Relaxed point defects in TaTi4O12Cu3 (P63/mcm)

Each is one defect in a periodic cell, named by the atoms that it adds and removes. Nearby atoms may have rearranged, and its site needn't be the most stable one. Unless it was free, the lattice is the bulk crystal's, which may come from another functional.

Ti in place of one Cu atom (Cu17O72Ta6Ti25, charge +2, atomic moments summing to 0.9 μB), loosely relaxed in r2SCAN:
120
Lattice="7.6275 4.4037 0 0 8.8074 0 0 0 20.2438" pbc="T T T"
O 6.786 5.823 1.145
O 6.753 8.795 1.127
O 1.755 2.939 1.184
O 4.18 4.352 1.185
O 1.746 5.852 1.158
O 4.247 7.38 1.175
O 1.672 8.805 1.19
O 4.239 10.208 1.207
O 6.776 11.761 1.155
Ti 0.023 5.84 2.141
Ti 2.508 1.488 2.184
Ti 5.078 5.851 2.16
Ti 7.597 7.326 2.216
Ti 5.122 11.709 2.24
Ti 2.528 7.332 2.284
O 0.622 4.394 3.244
O 6.033 7.125 3.249
O 0.943 1.656 3.255
O 5.676 4.388 3.26
O 3.511 6.055 3.265
O 0.943 7.123 3.253
O 6.089 10.443 3.259
O 3.565 2.512 3.499
O 3.086 8.786 3.51
Cu 0.772 1.57 5.06
Cu 3.128 3.581 5.061
Cu 0.77 4.415 5.06
Cu 5.87 4.44 5.06
Cu 3.437 5.982 5.06
Cu 0.811 7.243 5.06
Cu 5.975 7.298 5.06
Ti 3.566 9.747 5.061
Cu 6.177 10.252 5.061
O 3.565 2.512 6.623
O 3.085 8.785 6.612
O 0.942 1.656 6.866
O 0.622 4.394 6.876
O 5.676 4.388 6.861
O 3.51 6.055 6.855
O 0.943 7.123 6.867
O 6.033 7.125 6.872
O 6.089 10.443 6.862
Ti 2.527 7.331 7.837
Ti 2.508 1.488 7.938
Ti 7.596 7.326 7.905
Ti 5.122 11.709 7.881
Ti 0.023 5.839 7.98
Ti 5.077 5.851 7.961
O 1.754 2.939 8.937
O 4.18 4.352 8.936
O 4.247 7.38 8.946
O 1.672 8.805 8.931
O 4.239 10.208 8.915
O 6.786 5.822 8.976
O 1.746 5.851 8.963
O 6.753 8.795 8.994
O 6.776 11.761 8.966
Ta 2.558 4.411 10.143
Ta 0.01 8.802 10.134
Ta 5.061 8.791 10.125
O 0.831 1.42 11.224
O 3.373 2.963 11.237
O 0.892 4.386 11.213
O 5.984 4.393 11.227
O 3.382 5.816 11.228
O 0.832 7.364 11.225
O 5.903 7.37 11.234
O 3.424 8.8 11.229
O 5.906 10.232 11.228
Ti 5.096 5.865 12.331
Ti 2.54 7.336 12.333
Ti 7.626 7.337 12.31
Ti 2.548 10.273 12.325
Ti 7.62 10.271 12.313
Ti 5.089 11.734 12.31
O 1.578 2.731 13.358
O 4.476 4.394 13.362
O 1.582 6.055 13.356
O 6.676 6.059 13.359
O 4.124 7.134 13.362
O 1.92 8.798 13.363
O 7.016 8.799 13.357
O 4.125 10.463 13.36
O 6.669 11.534 13.359
Cu 1.667 2.897 15.182
Cu 4.285 4.395 15.183
Cu 1.669 5.885 15.183
Cu 6.777 5.895 15.183
Cu 4.215 7.296 15.183
Cu 1.724 8.805 15.183
Cu 6.837 8.803 15.182
Cu 4.219 10.307 15.183
Cu 6.76 11.701 15.183
O 1.578 2.731 17.007
O 4.476 4.394 17.004
O 1.582 6.055 17.009
O 6.676 6.06 17.007
O 4.124 7.135 17.003
O 1.92 8.798 17.003
O 7.016 8.799 17.008
O 4.126 10.463 17.005
O 6.669 11.534 17.006
Ti 5.096 5.865 18.034
Ti 2.54 7.336 18.032
Ti 2.548 10.273 18.04
Ti 7.626 7.338 18.056
Ti 7.62 10.271 18.052
Ti 5.088 11.734 18.056
O 0.831 1.42 19.141
O 3.373 2.964 19.129
O 5.984 4.394 19.138
O 3.383 5.816 19.137
O 0.832 7.365 19.14
O 5.903 7.37 19.131
O 3.424 8.8 19.136
O 5.906 10.232 19.138
O 0.892 4.387 19.153
Ta 2.558 4.411 20.222
Ta 0.011 8.802 20.231
Ta 5.062 8.791 20.241

Ti in place of one Ta atom (Cu18O72Ta5Ti25, charge -1), relaxed in r2SCAN:
120
Lattice="7.6275 4.4037 0 0 8.8074 0 0 0 20.2438" pbc="T T T"
Ta 2.542 4.404 0.003
Ti 7.621 4.421 -0.001
O 1.713 2.973 1.121
O 4.196 4.405 1.118
O 1.714 5.835 1.124
O 6.797 5.837 1.125
O 4.257 7.375 1.114
O 1.662 8.809 1.122
O 6.739 8.808 1.11
O 4.256 10.24 1.116
O 6.792 11.772 1.126
Ti 5.098 5.869 2.168
Ti 7.624 7.328 2.17
Ti 2.53 7.354 2.161
Ti 2.532 10.263 2.163
Ti 7.619 10.298 2.159
Ti 5.1 11.746 2.163
O 0.961 1.67 3.236
O 3.507 2.728 3.223
O 0.6 4.405 3.222
O 5.695 4.405 3.236
O 3.508 6.082 3.222
O 0.961 7.14 3.234
O 6.043 7.144 3.233
O 3.156 8.808 3.232
O 6.045 10.475 3.232
Cu 0.876 1.507 5.045
Cu 3.416 2.895 5.031
Cu 0.788 4.404 5.029
Cu 5.879 4.402 5.044
Cu 3.419 5.916 5.03
Cu 0.872 7.302 5.044
Cu 5.948 7.317 5.045
Cu 3.351 8.805 5.042
Cu 5.953 10.302 5.043
O 0.959 1.664 6.867
O 3.503 2.74 6.859
O 0.614 4.405 6.857
O 5.702 4.405 6.866
O 3.504 6.071 6.858
O 0.959 7.147 6.867
O 6.043 7.147 6.867
O 3.161 8.808 6.864
O 6.044 10.471 6.865
Ti 2.543 1.469 7.909
Ti 0 2.937 7.909
Ti 5.083 2.936 7.909
Ti 0 5.871 7.908
Ti 5.083 5.873 7.909
Ti 2.543 7.339 7.908
O 1.714 2.974 8.987
O 4.196 4.405 8.991
O 1.716 5.834 8.984
O 6.8 5.836 8.986
O 4.255 7.375 8.989
O 1.656 8.809 8.993
O 6.741 8.809 8.993
O 4.257 10.24 8.986
O 6.799 11.779 8.989
Ta 0 0 10.122
Ta 2.542 4.404 10.122
Ta 5.085 8.808 10.121
O 0.829 1.432 11.256
O 3.37 2.972 11.259
O 0.887 4.403 11.252
O 5.972 4.403 11.252
O 3.371 5.836 11.256
O 0.828 7.376 11.259
O 5.911 7.378 11.26
O 3.431 8.806 11.253
O 5.913 10.238 11.257
Ti 2.544 1.468 12.335
Ti 0 2.936 12.335
Ti 5.085 2.935 12.336
Ti 0 5.871 12.336
Ti 5.085 5.872 12.335
Ti 2.544 7.339 12.336
O 1.583 2.74 13.378
O 4.467 4.403 13.38
O 1.584 6.064 13.378
O 6.669 6.065 13.377
O 4.124 7.14 13.386
O 1.925 8.807 13.379
O 7.013 8.807 13.387
O 4.125 10.472 13.385
O 6.668 11.547 13.378
Cu 1.675 2.91 15.2
Cu 4.276 4.406 15.201
Cu 1.679 5.894 15.2
Cu 6.756 5.907 15.198
Cu 4.207 7.295 15.213
Cu 1.75 8.809 15.2
Cu 6.839 8.811 15.214
Cu 4.211 10.316 15.213
Cu 6.752 11.702 15.2
O 1.583 2.736 17.01
O 4.471 4.402 17.011
O 1.583 6.068 17.01
O 6.666 6.07 17.007
O 4.119 7.128 17.021
O 1.932 8.807 17.008
O 7.028 8.807 17.021
O 4.119 10.482 17.021
O 6.665 11.541 17.009
Ti 2.526 1.465 18.08
Ti 0.003 2.926 18.072
Ti 5.096 2.946 18.078
Ti 0.01 5.895 18.086
Ti 5.095 5.86 18.077
Ti 2.525 7.342 18.081
O 0.832 1.433 19.12
O 3.37 2.971 19.127
O 0.888 4.402 19.132
O 5.969 4.402 19.123
O 3.372 5.835 19.129
O 0.835 7.365 19.114
O 5.913 7.376 19.119
O 3.432 8.807 19.124
O 5.913 10.238 19.121
Ta 5.087 8.806 20.24

Ta in place of one O atom (Cu18O71Ta7Ti24, charge +1, atomic moments summing to 1.8 μB), loosely relaxed in r2SCAN:
120
Lattice="7.6275 4.4037 0 0 8.8074 0 0 0 20.2438" pbc="T T T"
O 1.752 2.992 1.071
O 4.153 4.416 1.093
O 6.808 5.825 1.122
O 1.72 5.863 1.093
O 1.64 8.793 1.144
O 6.805 11.773 1.12
O 6.645 8.81 1.225
O 4.314 7.513 1.263
O 4.332 10.087 1.275
Ti 0.095 5.864 2.128
Ti 2.473 1.481 2.224
Ti 0.152 2.842 2.156
Ti 5.091 3.073 2.207
Ti 5.124 5.729 2.176
Ti 2.48 7.339 2.264
Ta 4.991 8.783 2.812
O 0.63 4.396 3.213
O 0.923 1.601 3.341
O 3.507 2.726 3.257
O 3.54 6.156 3.27
O 0.905 7.14 3.273
O 6.037 7.204 3.272
O 6.026 10.411 3.272
O 5.775 4.408 3.357
Cu 0.682 4.396 5.04
Cu 3.512 8.828 4.982
Cu 0.855 1.333 5.13
Cu 3.438 2.707 5.086
Cu 6.044 4.403 5.149
Cu 3.445 6.139 5.097
Cu 0.861 7.402 5.085
Cu 5.709 7.543 5.165
Cu 5.707 10.08 5.163
O 0.94 1.65 6.916
O 3.499 2.732 6.901
O 0.573 4.401 6.858
O 5.71 4.406 6.929
O 3.502 6.076 6.906
O 0.949 7.141 6.89
O 6.048 7.115 6.925
O 3.077 8.807 6.868
O 6.051 10.504 6.919
Ti 0.001 5.872 7.94
Ti 7.625 7.335 7.945
Ti 2.536 7.353 7.938
Ti 2.541 10.267 7.94
Ti 5.085 2.938 7.96
Ti 5.082 5.87 7.966
O 1.707 2.976 9.007
O 4.192 4.404 9.024
O 1.706 5.831 9.001
O 6.795 5.841 9.032
O 4.243 7.385 9.013
O 1.653 8.806 9.034
O 6.738 8.81 9.016
O 4.247 10.231 9.008
O 6.797 11.775 9.027
Ta 2.529 4.404 10.123
Ta 0.002 8.806 10.127
Ta 5.087 8.807 10.124
O 0.829 1.438 11.263
O 3.369 2.965 11.256
O 0.875 4.403 11.252
O 5.962 4.402 11.259
O 3.37 5.842 11.253
O 0.828 7.368 11.264
O 5.911 7.37 11.259
O 3.424 8.808 11.258
O 5.911 10.245 11.257
Ti 2.543 1.468 12.306
Ti 5.08 2.936 12.303
Ti 5.081 5.871 12.303
Ti 2.543 7.34 12.305
Ti 7.625 7.337 12.31
Ti 7.624 10.276 12.309
O 1.583 2.746 13.357
O 4.455 4.404 13.355
O 1.584 6.059 13.355
O 6.664 6.065 13.361
O 4.123 7.142 13.363
O 1.921 8.806 13.358
O 7.004 8.807 13.363
O 4.123 10.471 13.366
O 6.664 11.548 13.358
Cu 1.708 2.98 15.148
Cu 4.199 4.413 15.147
Cu 1.715 5.829 15.146
Cu 6.766 5.885 15.16
Cu 4.25 7.361 15.161
Cu 1.721 8.812 15.155
Cu 6.766 8.806 15.162
Cu 4.251 10.257 15.165
Cu 6.763 11.736 15.155
O 1.599 2.775 16.969
O 4.439 4.411 16.965
O 1.605 6.038 16.965
O 6.679 6.059 16.979
O 4.146 7.168 16.983
O 1.917 8.812 16.971
O 6.99 8.806 16.982
O 4.143 10.454 16.986
O 6.677 11.564 16.973
Ti 2.534 1.482 17.977
Ti 0.019 2.924 17.997
Ti 5.092 2.965 17.988
Ti 0.015 5.874 17.977
Ti 5.091 5.854 17.999
Ti 2.541 7.325 17.976
O 0.838 1.434 19.09
O 3.382 2.971 19.091
O 0.861 4.413 19.103
O 5.969 4.405 19.093
O 3.386 5.865 19.096
O 0.836 7.376 19.078
O 5.924 7.365 19.108
O 3.422 8.812 19.111
O 5.925 10.259 19.103
Ta 5.087 8.816 20.053
Ta 2.543 4.406 20.16
Ta 0.027 8.786 20.224

Ta in place of one O atom (Cu18O71Ta7Ti24, charge +3), loosely relaxed in r2SCAN:
120
Lattice="7.6275 4.4037 0 0 8.8074 0 0 0 20.2438" pbc="T T T"
O 1.73 2.951 1.125
O 1.733 5.856 1.125
O 6.777 5.858 1.141
O 6.773 11.756 1.137
O 4.202 4.405 1.169
O 1.622 8.806 1.196
O 6.638 8.812 1.242
O 4.321 7.51 1.278
O 4.318 10.108 1.281
Ti 0.108 2.915 2.14
Ti 0.105 5.888 2.123
Ti 5.089 3.014 2.165
Ti 5.088 5.793 2.164
Ti 2.461 1.452 2.274
Ti 2.452 7.358 2.274
Ta 4.944 8.802 2.826
O 0.602 4.403 3.227
O 0.887 1.659 3.292
O 3.538 2.634 3.274
O 5.707 4.403 3.267
O 3.545 6.184 3.273
O 0.878 7.142 3.291
O 6.006 7.208 3.285
O 5.999 10.41 3.285
Cu 3.492 8.809 4.988
Cu 0.89 1.393 5.103
Cu 3.452 2.668 5.1
Cu 0.7 4.412 5.058
Cu 5.947 4.383 5.095
Cu 3.449 6.144 5.099
Cu 0.849 7.382 5.104
Cu 5.784 7.503 5.164
Cu 5.812 10.15 5.158
O 0.953 1.667 6.892
O 3.503 2.73 6.901
O 0.579 4.405 6.866
O 5.689 4.401 6.889
O 3.503 6.08 6.9
O 0.948 7.142 6.896
O 6.05 7.123 6.917
O 3.089 8.807 6.855
O 6.047 10.488 6.921
Ti 2.542 7.35 7.947
Ti 2.543 10.264 7.947
Ti 0.007 2.933 7.958
Ti 5.085 2.939 7.971
Ti 0.007 5.87 7.965
Ti 5.086 5.865 7.966
O 1.709 2.971 9.001
O 4.201 4.404 9.014
O 1.711 5.835 8.998
O 6.797 5.838 9.01
O 4.248 7.379 9.005
O 1.66 8.808 9.021
O 6.747 8.807 9.014
O 4.248 10.234 9.004
O 6.795 11.775 9.015
Ta 2.536 4.402 10.132
Ta 0.006 8.807 10.133
Ta 5.085 8.805 10.128
O 0.884 4.402 11.249
O 0.834 1.436 11.257
O 3.373 2.965 11.253
O 5.969 4.402 11.253
O 3.374 5.839 11.252
O 0.833 7.37 11.259
O 5.915 7.369 11.256
O 3.43 8.805 11.257
O 5.915 10.243 11.254
Ti 5.085 2.935 12.299
Ti 5.085 5.87 12.299
Ti 2.546 7.338 12.305
Ti 7.626 7.337 12.304
Ti 2.546 10.275 12.306
Ti 7.626 10.277 12.303
O 1.586 2.742 13.358
O 4.465 4.402 13.356
O 1.586 6.062 13.359
O 6.672 6.062 13.357
O 4.127 7.136 13.368
O 1.929 8.806 13.363
O 7.011 8.806 13.361
O 4.128 10.474 13.369
O 6.671 11.549 13.357
Cu 1.722 2.98 15.145
Cu 4.192 4.405 15.142
Cu 1.725 5.826 15.147
Cu 6.794 5.84 15.148
Cu 6.793 11.775 15.146
Cu 4.256 7.356 15.163
Cu 1.707 8.81 15.156
Cu 6.76 8.808 15.154
Cu 4.26 10.254 15.164
O 1.613 2.779 16.973
O 4.425 4.405 16.968
O 1.614 6.03 16.976
O 6.687 6.034 16.973
O 4.145 7.169 16.993
O 1.908 8.808 16.98
O 6.985 8.809 16.981
O 4.148 10.445 16.995
O 6.687 11.582 16.97
Ti 0.012 2.917 17.948
Ti 0.012 5.892 17.947
Ti 2.538 1.478 17.969
Ti 5.088 2.96 17.973
Ti 5.087 5.85 17.972
Ti 2.537 7.332 17.971
O 0.831 1.425 19.103
O 3.388 2.971 19.124
O 0.881 4.403 19.125
O 5.974 4.403 19.109
O 3.391 5.837 19.128
O 0.829 7.385 19.102
O 5.928 7.365 19.102
O 3.42 8.807 19.126
O 5.931 10.253 19.104
Ta 5.097 8.81 20.016
Ta 2.518 4.404 20.124
Ta 0.011 8.811 20.187

Ta in place of one O atom (Cu18O71Ta7Ti24, charge +5), loosely relaxed in r2SCAN:
120
Lattice="7.6275 4.4037 0 0 8.8074 0 0 0 20.2438" pbc="T T T"
O 1.72 2.942 1.146
O 1.719 5.867 1.143
O 4.21 4.406 1.174
O 6.767 5.873 1.18
O 1.685 8.807 1.228
O 6.768 11.747 1.178
O 6.6 8.814 1.278
O 4.324 7.561 1.37
O 4.32 10.064 1.363
Ti 0.085 2.934 2.141
Ti 0.088 5.887 2.133
Ti 2.426 1.52 2.231
Ti 5.078 3.03 2.174
Ti 5.081 5.78 2.179
Ti 2.434 7.286 2.227
Ta 4.998 8.814 2.872
O 0.604 4.407 3.231
O 0.916 1.672 3.288
O 3.546 2.65 3.279
O 5.697 4.404 3.289
O 3.54 6.143 3.275
O 0.924 7.141 3.288
O 6.032 10.387 3.341
O 6.022 7.24 3.351
Cu 3.312 8.804 4.879
Cu 0.885 1.446 5.104
Cu 3.435 2.779 5.102
Cu 0.751 4.405 5.072
Cu 5.873 4.398 5.115
Cu 3.428 6.011 5.1
Cu 0.883 7.358 5.104
Cu 5.82 7.437 5.198
Cu 5.89 10.228 5.189
O 3.089 8.806 6.757
O 0.949 1.676 6.885
O 3.521 2.733 6.891
O 0.585 4.402 6.872
O 5.697 4.401 6.905
O 3.52 6.073 6.89
O 0.949 7.128 6.885
O 6.043 7.136 6.934
O 6.045 10.475 6.938
Ti 2.551 7.345 7.922
Ti 2.551 10.266 7.921
Ti 0.019 2.938 7.988
Ti 5.089 2.941 8.007
Ti 0.021 5.863 7.991
Ti 5.089 5.86 8.004
O 1.725 2.961 8.987
O 4.212 4.401 9.019
O 1.728 5.841 8.985
O 6.803 5.839 9.006
O 4.243 7.381 8.987
O 1.674 8.806 8.98
O 6.76 8.805 9.015
O 4.244 10.228 8.986
O 6.803 11.769 9.01
Ta 2.532 4.401 10.144
Ta 0.028 8.805 10.134
Ta 5.081 8.805 10.136
O 0.842 1.434 11.245
O 3.379 2.965 11.247
O 0.888 4.4 11.24
O 5.984 4.4 11.244
O 3.379 5.835 11.245
O 0.842 7.366 11.247
O 5.917 7.368 11.246
O 3.434 8.803 11.249
O 5.917 10.24 11.245
Ti 0 5.874 12.301
Ti 5.089 5.866 12.288
Ti 2.549 7.335 12.302
Ti 7.627 7.333 12.301
Ti 2.55 10.275 12.302
Ti 5.089 11.745 12.287
O 1.588 2.74 13.354
O 4.476 4.4 13.353
O 1.589 6.059 13.355
O 6.676 6.061 13.353
O 4.132 7.133 13.361
O 1.929 8.804 13.356
O 7.018 8.804 13.36
O 4.132 10.474 13.361
O 6.676 11.546 13.352
Cu 1.72 2.982 15.139
Cu 4.189 4.404 15.135
Cu 1.723 5.822 15.141
Cu 6.796 5.844 15.141
Cu 1.665 8.806 15.139
Cu 6.798 11.771 15.139
Cu 4.26 7.352 15.151
Cu 6.758 8.806 15.15
Cu 4.261 10.26 15.153
O 1.606 2.79 16.974
O 4.406 4.406 16.969
O 1.607 6.019 16.976
O 6.688 6.032 16.971
O 4.141 7.18 16.987
O 1.875 8.808 16.968
O 6.965 8.81 16.987
O 4.143 10.436 16.989
O 6.689 11.587 16.968
Ti 2.524 1.47 17.937
Ti 0.008 2.924 17.938
Ti 5.091 2.956 17.935
Ti 0.009 5.887 17.938
Ti 5.089 5.857 17.938
Ti 2.525 7.339 17.94
O 0.824 1.423 19.121
O 3.381 2.967 19.134
O 0.875 4.403 19.141
O 5.984 4.404 19.119
O 3.383 5.843 19.137
O 0.821 7.39 19.12
O 5.909 7.364 19.121
O 3.403 8.807 19.128
O 5.913 10.257 19.121
Ta 5.079 8.813 19.985
Ta 2.538 4.404 20.066
Ta 7.625 4.409 20.156

Ta in place of one O atom (Cu18O71Ta7Ti24, charge +7), loosely relaxed in r2SCAN:
120
Lattice="7.6275 4.4037 0 0 8.8074 0 0 0 20.2438" pbc="T T T"
Ta 2.562 4.771 0.028
Ta 5.275 8.647 0.031
O 4.176 4.376 1.108
O 6.863 5.772 1.101
O 6.773 11.753 1.13
O 1.807 2.742 1.23
O 1.745 5.974 1.196
O 4.231 7.366 1.169
O 6.777 8.773 1.151
O 4.018 10.125 1.189
Ti 5.205 5.864 2.187
Ti 0.034 2.919 2.342
Ti 5.139 3.029 2.312
Ti 0.002 5.914 2.382
Ti 2.719 7.186 2.532
Ti 2.659 1.594 2.89
O 0.718 4.396 3.259
O 5.848 4.418 3.254
O 3.608 5.89 3.339
O 6.059 7.142 3.262
O 0.971 7.254 3.262
O 5.998 10.439 3.263
O 0.891 1.548 3.365
O 3.59 3.018 3.446
O 3.312 8.757 3.374
Cu 0.882 4.431 5.109
Cu 6.032 4.403 5.108
Cu 5.973 7.33 5.099
Cu 0.868 7.384 5.11
Cu 5.959 10.235 5.106
Cu 0.796 1.361 5.192
Cu 3.408 3.091 5.248
Cu 3.42 5.819 5.155
Cu 3.42 8.76 5.206
O 0.976 1.639 6.946
O 0.617 4.392 6.882
O 5.667 4.387 6.868
O 3.494 6.072 6.916
O 0.972 7.141 6.888
O 6.057 7.119 6.877
O 6.04 10.473 6.884
O 3.475 2.733 6.982
O 3.174 8.813 6.968
Ti 0.002 5.869 7.945
Ti 0.006 2.926 7.967
Ti 5.094 5.865 7.982
Ti 2.545 7.334 8.002
Ti 5.093 11.736 7.989
Ti 2.545 10.265 8.051
O 1.691 2.968 9.031
O 4.206 4.408 9.009
O 1.697 5.837 9.003
O 6.791 5.824 8.994
O 4.27 7.35 9.008
O 1.661 8.786 9.041
O 6.753 8.801 8.994
O 4.273 10.242 9.031
O 6.798 11.762 8.998
Ta 2.537 4.416 10.123
Ta 5.118 8.792 10.125
Ta 7.615 13.193 10.13
O 0.812 1.44 11.226
O 3.384 2.964 11.213
O 5.963 4.4 11.24
O 3.428 8.776 11.217
O 0.885 4.409 11.271
O 3.374 5.838 11.252
O 0.821 7.347 11.263
O 5.928 7.359 11.257
O 5.947 10.224 11.252
Ti 2.546 10.268 12.186
Ti 0.001 2.927 12.294
Ti 0.007 5.862 12.296
Ti 5.085 5.868 12.278
Ti 2.546 7.336 12.277
Ti 5.086 11.738 12.256
O 1.613 2.719 13.302
O 4.463 4.386 13.33
O 1.925 8.825 13.287
O 4.125 10.435 13.26
O 1.578 6.102 13.417
O 6.668 6.054 13.364
O 4.129 7.137 13.354
O 7.046 8.791 13.414
O 6.648 11.532 13.368
Cu 1.476 8.702 15.006
Cu 4.378 10.114 14.988
Cu 1.662 2.994 15.059
Cu 4.166 4.422 15.095
Cu 6.753 5.835 15.142
Cu 4.24 7.37 15.127
Cu 6.794 11.69 15.141
Cu 1.666 5.805 15.196
Cu 6.798 8.775 15.198
O 1.615 8.63 16.822
O 4.273 10.301 16.795
O 1.547 2.842 16.885
O 4.35 4.366 16.918
O 1.536 5.96 17.045
O 6.716 6.024 16.988
O 4.045 7.258 16.957
O 6.717 11.521 16.983
O 6.959 8.777 17.051
Ti 2.507 10.148 17.217
Ti 5.024 5.906 17.755
Ti 5.092 11.672 17.789
Ti 2.406 7.294 17.936
Ti 7.626 7.359 17.991
Ti 7.575 10.226 18.112
O 3.311 2.985 19.03
O 5.775 4.372 19.016
O 3.378 5.932 19.084
O 5.9 7.306 19.105
O 3.284 8.924 19.089
O 5.816 10.207 19.137
O 0.903 1.307 19.235
O 0.926 4.36 19.213
O 0.786 7.391 19.178
Ta 2.645 1.655 20.087
Ta 7.241 4.288 20.091

Ta in place of one O atom (Cu18O71Ta7Ti24, charge -1), loosely relaxed in r2SCAN:
120
Lattice="7.6275 4.4037 0 0 8.8074 0 0 0 20.2438" pbc="T T T"
O 4.248 4.429 1.028
O 1.697 2.999 1.077
O 1.718 5.827 1.074
O 6.821 5.816 1.121
O 6.815 11.79 1.112
O 1.659 8.814 1.182
O 6.628 8.806 1.231
O 4.327 7.509 1.261
O 4.32 10.097 1.27
Ti 0.103 5.918 2.128
Ti 0.126 2.86 2.153
Ti 5.079 3.05 2.209
Ti 5.09 5.762 2.209
Ti 2.468 7.329 2.247
Ti 2.519 1.454 2.31
Ta 4.976 8.813 2.812
O 3.479 2.85 3.22
O 0.581 4.4 3.219
O 3.502 6.062 3.246
O 6.003 7.171 3.24
O 5.988 10.462 3.248
O 0.898 1.63 3.324
O 5.807 4.415 3.311
O 0.887 7.155 3.317
Cu 3.411 8.832 4.909
Cu 3.422 2.71 5.039
Cu 0.578 4.414 5.036
Cu 0.847 1.335 5.112
Cu 6.128 4.418 5.112
Cu 3.418 6.141 5.068
Cu 0.834 7.453 5.107
Cu 5.613 7.607 5.169
Cu 5.619 10.023 5.17
O 0.94 1.663 6.905
O 3.498 2.724 6.865
O 0.568 4.412 6.858
O 5.696 4.413 6.892
O 3.494 6.089 6.886
O 6.054 7.109 6.91
O 0.938 7.162 6.905
O 3.054 8.813 6.852
O 6.059 10.523 6.91
Ti 5.083 2.947 7.93
Ti 5.079 5.874 7.938
Ti 7.619 7.34 7.93
Ti 2.531 7.36 7.931
Ti 2.54 10.271 7.925
Ti 7.619 10.286 7.942
O 1.709 2.983 9.003
O 4.186 4.409 9.015
O 1.707 5.835 9.005
O 6.788 5.84 9.03
O 4.246 7.393 9.001
O 1.651 8.815 9.037
O 6.729 8.814 9.014
O 4.245 10.236 8.997
O 6.784 11.788 9.029
Ta 2.531 4.405 10.116
Ta 7.622 4.412 10.126
Ta 5.078 8.814 10.121
O 0.825 1.441 11.264
O 3.365 2.972 11.26
O 0.872 4.405 11.251
O 5.956 4.405 11.263
O 3.369 5.844 11.256
O 0.821 7.376 11.267
O 5.902 7.379 11.263
O 3.42 8.809 11.256
O 5.907 10.246 11.259
Ti 2.541 1.471 12.319
Ti 5.076 2.937 12.32
Ti 5.079 5.874 12.314
Ti 2.538 7.339 12.315
Ti 7.619 7.342 12.319
Ti 7.624 10.278 12.315
O 1.581 2.748 13.362
O 4.455 4.404 13.367
O 1.584 6.055 13.356
O 6.666 6.061 13.361
O 4.119 7.141 13.374
O 1.916 8.806 13.368
O 7.005 8.807 13.375
O 4.122 10.465 13.37
O 6.663 11.546 13.37
Cu 1.733 5.801 15.15
Cu 1.719 2.993 15.156
Cu 4.187 4.413 15.165
Cu 6.81 5.839 15.159
Cu 4.277 7.404 15.172
Cu 1.701 8.802 15.171
Cu 6.731 8.814 15.181
Cu 4.299 10.176 15.167
Cu 6.79 11.736 15.172
O 1.628 2.749 16.966
O 4.456 4.387 16.976
O 1.625 6.026 16.962
O 6.701 6.048 16.971
O 4.167 7.147 16.985
O 1.931 8.79 16.98
O 7.022 8.792 16.989
O 4.168 10.43 16.981
O 6.705 11.534 16.981
Ti 0.041 2.925 18.01
Ti 5.116 5.843 18.008
Ti 0.061 5.862 18.028
Ti 2.554 7.305 17.999
Ti 2.56 10.28 17.993
Ti 5.108 11.744 17.996
O 0.864 1.427 19.098
O 3.404 2.937 19.113
O 0.899 4.395 19.092
O 6.002 4.394 19.088
O 3.404 5.857 19.099
O 0.86 7.371 19.103
O 5.944 7.354 19.113
O 3.439 8.797 19.114
O 5.947 10.241 19.113
Ta 5.107 8.797 20.065
Ta 2.592 4.384 20.209
Ta 0.032 8.807 20.237
